Relaxed structures: P4/mmm CoPt(101) on P21/c La2Si2O7(001)

4 cells of CoPt(101) on 1 of La2Si2O7(001), with [010] along [100]; the film is strained by +1.5% and −4.4% in the plane and +1.6% along its normal. The learned potential PET-MAD placed the film on the substrate, for up to three pairs of terminations. DFT then relaxed up to 6 Å on each side of the interface, with the rest of the substrate held and the rest of the film rigid, and the same atoms of each slab alone.

The interface (24 Co, 12 La, 42 O, 24 Pt and 12 Si atoms), relaxed in r2SCAN+rVV10:
114
Lattice="5.4243 0 0 0 8.7458 0 0 0 46.08" pbc="T T F"
O 3.498 3.251 6.673
La 1.684 2.153 7.211
O 0.544 3.92 7.297
Si 4.408 4.219 7.616
O 4.05 5.777 7.651
O 1.246 6.981 8.822
O 0.098 1.232 8.885
La 4.316 7.543 8.908
O 2.94 1.236 9.119
O 4.152 3.617 9.161
Si 4.285 2.062 9.586
Si 1.471 6.635 10.365
O 1.414 5.079 10.836
O 2.853 7.35 10.868
La 1.464 0.928 11.134
O 0.222 7.448 11.09
O 4.529 1.913 11.171
O 1.965 2.873 12.263
Si 1.575 4.435 12.326
La 4.201 7.076 13.014
O 2.808 5.109 13.141
O 0.219 4.668 13.207
O 2.728 0.295 13.304
O 0.138 0.736 13.37
La 4.169 2.703 13.497
Si 1.371 0.062 14.184
O 0.981 7.246 14.248
O 3.78 6.428 15.312
La 1.494 5.317 15.368
O 2.77 3.097 15.503
O 1.542 0.685 15.678
O 0.181 3.019 15.76
Si 1.545 2.225 16.184
Si 4.066 6.52 16.895
O 0.006 5.727 17.319
O 4.07 8.061 17.401
O 2.841 5.648 17.576
La 4.117 3.428 17.711
O 1.832 2.318 17.767
O 4.63 1.5 18.831
Si 4.24 8.684 18.895
La 1.442 6.043 19.582
O 0.049 8.01 19.709
O 2.884 8.451 19.775
O 2.803 3.637 19.938
O 5.393 4.078 19.872
La 1.41 1.67 20.066
Si 4.037 4.297 20.77
O 3.66 5.863 20.844
O 1.033 6.702 21.888
La 4.171 7.841 21.899
O 5.386 1.314 22.023
O 2.742 1.401 22.255
O 4.179 3.671 22.277
Si 4.132 2.11 22.749
Si 1.318 6.693 23.467
O 2.69 7.485 23.866
O 1.273 5.196 24.08
O 0.144 7.663 24.099
La 1.296 1.228 24.278
O 4.344 1.787 24.305
O 1.432 3.015 25.569
Si 1.317 4.603 25.625
La 4.057 7.007 25.83
O 2.593 5.32 26.339
O 5.42 5.212 26.363
Co 2.645 0.993 28.346
Co 5.402 0.988 28.309
Co 5.398 5.344 28.343
Co 2.679 5.353 28.287
Pt 1.303 3.153 28.496
Pt 4.014 3.159 28.488
Pt 1.319 7.612 28.462
Pt 4.025 7.667 28.594
Pt 4.027 1.433 30.586
Pt 1.311 1.478 30.628
Pt 1.311 5.814 30.553
Pt 4.015 5.837 30.555
Co 2.679 3.647 30.655
Co 5.363 3.644 30.662
Co 0.014 8.004 30.728
Co 2.603 8.003 30.735
Pt 4.02 0.015 32.834
Co 2.68 2.209 32.792
Co 5.364 2.199 32.789
Pt 1.307 4.389 32.83
Pt 4.02 4.4 32.833
Co 2.657 6.567 32.78
Co 5.383 6.574 32.777
Pt 1.312 0.039 32.863
Co 2.661 0.666 35.02
Co 5.373 0.666 35.02
Pt 1.305 2.853 35.02
Pt 4.017 2.853 35.02
Co 2.661 5.039 35.02
Co 5.373 5.039 35.02
Pt 1.305 7.226 35.02
Pt 4.017 7.226 35.02
Pt 1.305 1.36 37.223
Pt 4.017 1.36 37.223
Co 2.661 3.546 37.223
Co 5.373 3.546 37.223
Pt 1.305 5.733 37.223
Pt 4.017 5.733 37.223
Co 2.661 7.919 37.223
Co 5.373 7.919 37.223
Co 2.661 2.054 39.425
Co 5.373 2.054 39.425
Pt 1.305 4.24 39.425
Pt 4.017 4.24 39.425
Co 2.661 6.427 39.425
Co 5.373 6.427 39.425
Pt 1.305 8.613 39.425
Pt 4.017 8.613 39.425

The strained slab of P4/mmm CoPt(101) alone (24 Co and 24 Pt atoms), relaxed in r2SCAN+rVV10:
48
Lattice="5.4243 0 0 0 8.7458 0 0 0 25.6" pbc="T T F"
Pt 1.321 3.133 7.295
Pt 4.034 3.133 7.295
Pt 1.321 7.506 7.295
Pt 4.034 7.506 7.295
Co 2.679 0.91 7.391
Co 5.392 0.91 7.391
Co 2.679 5.283 7.391
Co 5.392 5.283 7.391
Pt 1.301 1.599 9.531
Pt 4.013 1.599 9.531
Co 2.657 3.772 9.469
Co 5.369 3.772 9.469
Pt 1.301 5.972 9.531
Pt 4.013 5.972 9.531
Co 2.657 8.145 9.469
Co 5.369 8.145 9.469
Pt 1.304 0.091 11.699
Pt 4.016 0.091 11.699
Co 2.66 2.278 11.71
Co 5.372 2.278 11.71
Pt 1.304 4.464 11.699
Pt 4.016 4.464 11.699
Co 2.66 6.651 11.71
Co 5.372 6.651 11.71
Co 2.662 0.782 13.901
Co 5.374 0.782 13.901
Pt 1.306 2.968 13.901
Pt 4.018 2.968 13.901
Co 2.662 5.154 13.901
Co 5.374 5.154 13.901
Pt 1.306 7.341 13.901
Pt 4.018 7.341 13.901
Pt 1.306 1.475 16.104
Pt 4.018 1.475 16.104
Co 2.662 3.662 16.104
Co 5.374 3.662 16.104
Pt 1.306 5.848 16.104
Pt 4.018 5.848 16.104
Co 2.662 8.034 16.104
Co 5.374 8.034 16.104
Co 2.662 2.169 18.306
Co 5.374 2.169 18.306
Pt 1.306 4.355 18.306
Pt 4.018 4.355 18.306
Co 2.662 6.542 18.306
Co 5.374 6.542 18.306
Pt 1.306 8.728 18.306
Pt 4.018 8.728 18.306

The interface (24 Co, 12 La, 42 O, 24 Pt and 12 Si atoms), relaxed in r2SCAN+rVV10:
114
Lattice="5.4243 0 0 0 8.7458 0 0 0 48" pbc="T T F"
O 5.419 4.089 7.335
O 2.74 3.845 7.504
La 1.495 5.597 7.584
Si 4.106 4.247 8.233
O 3.914 5.895 8.47
O 1.218 6.728 9.632
O 4.29 3.49 9.666
O 0.071 1.001 9.921
La 4.183 7.782 9.867
O 3.008 1.152 10.255
Si 4.346 2.062 10.439
Si 1.401 6.577 11.238
O 1.389 5.036 11.71
O 2.753 7.328 11.729
O 0.139 7.409 11.873
La 1.412 0.993 11.981
O 4.686 2.287 12.015
O 1.965 2.873 13.152
Si 1.575 4.435 13.216
La 4.201 7.076 13.903
O 2.808 5.109 14.03
O 0.219 4.668 14.096
O 2.728 0.295 14.193
O 0.138 0.736 14.259
La 4.169 2.703 14.386
Si 1.371 0.062 15.073
O 0.981 7.246 15.137
O 3.78 6.428 16.201
La 1.494 5.317 16.257
O 2.77 3.097 16.392
O 1.542 0.685 16.567
O 0.181 3.019 16.649
Si 1.545 2.225 17.073
Si 4.066 6.52 17.784
O 0.006 5.727 18.209
O 4.07 8.061 18.291
O 2.841 5.648 18.465
La 4.117 3.428 18.6
O 1.832 2.318 18.656
O 4.63 1.5 19.72
Si 4.24 8.684 19.784
La 1.442 6.043 20.471
O 0.049 8.01 20.598
O 2.884 8.451 20.664
O 2.803 3.637 20.827
O 5.393 4.078 20.761
La 1.41 1.67 20.955
Si 4.035 4.33 21.63
O 3.631 5.883 21.672
La 4.19 7.781 22.846
O 0.919 6.461 22.874
O 0.003 1.353 22.961
O 2.78 1.446 23.06
O 4.193 3.731 23.156
Si 4.143 2.163 23.555
Si 1.261 6.787 24.424
O 2.593 7.706 24.584
O 0.1 7.833 24.913
La 1.405 1.03 25.016
O 4.228 1.919 25.158
O 1.351 5.449 25.331
O 1.494 3.064 26.355
Si 1.427 4.671 26.742
La 4.101 3.167 27.092
O 0.098 4.926 27.626
O 2.756 4.995 27.599
Co 0.051 4.775 29.602
Co 2.745 4.779 29.644
Co 0.098 0.377 29.728
Co 2.758 0.378 29.669
Pt 1.423 2.504 29.695
Pt 1.433 6.958 29.708
Pt 4.142 6.964 29.697
Pt 4.14 2.44 29.786
Pt 1.42 4.147 31.842
Pt 4.142 4.133 31.839
Co 0.051 6.307 31.84
Co 2.795 6.304 31.828
Co 0.113 1.948 31.926
Co 2.73 1.952 31.91
Pt 1.424 8.47 31.914
Pt 4.128 8.506 31.888
Co 0.065 3.433 34.044
Co 2.777 3.427 34.034
Pt 1.414 1.231 34.09
Pt 4.129 1.242 34.071
Pt 1.424 5.616 34.062
Pt 4.141 5.612 34.064
Co 0.056 7.801 34.074
Co 2.781 7.798 34.078
Co 0.065 0.577 36.264
Co 2.777 0.577 36.264
Pt 1.421 2.763 36.264
Pt 4.133 2.763 36.264
Co 0.065 4.95 36.264
Co 2.777 4.95 36.264
Pt 1.421 7.136 36.264
Pt 4.133 7.136 36.264
Co 0.065 2.07 38.467
Co 2.777 2.07 38.467
Pt 1.421 4.256 38.467
Pt 4.133 4.256 38.467
Co 0.065 6.443 38.467
Co 2.777 6.443 38.467
Pt 1.421 8.629 38.467
Pt 4.133 8.629 38.467
Pt 1.421 1.376 40.669
Pt 4.133 1.376 40.669
Co 0.065 3.563 40.669
Co 2.777 3.563 40.669
Pt 1.421 5.749 40.669
Pt 4.133 5.749 40.669
Co 0.065 7.935 40.669
Co 2.777 7.935 40.669
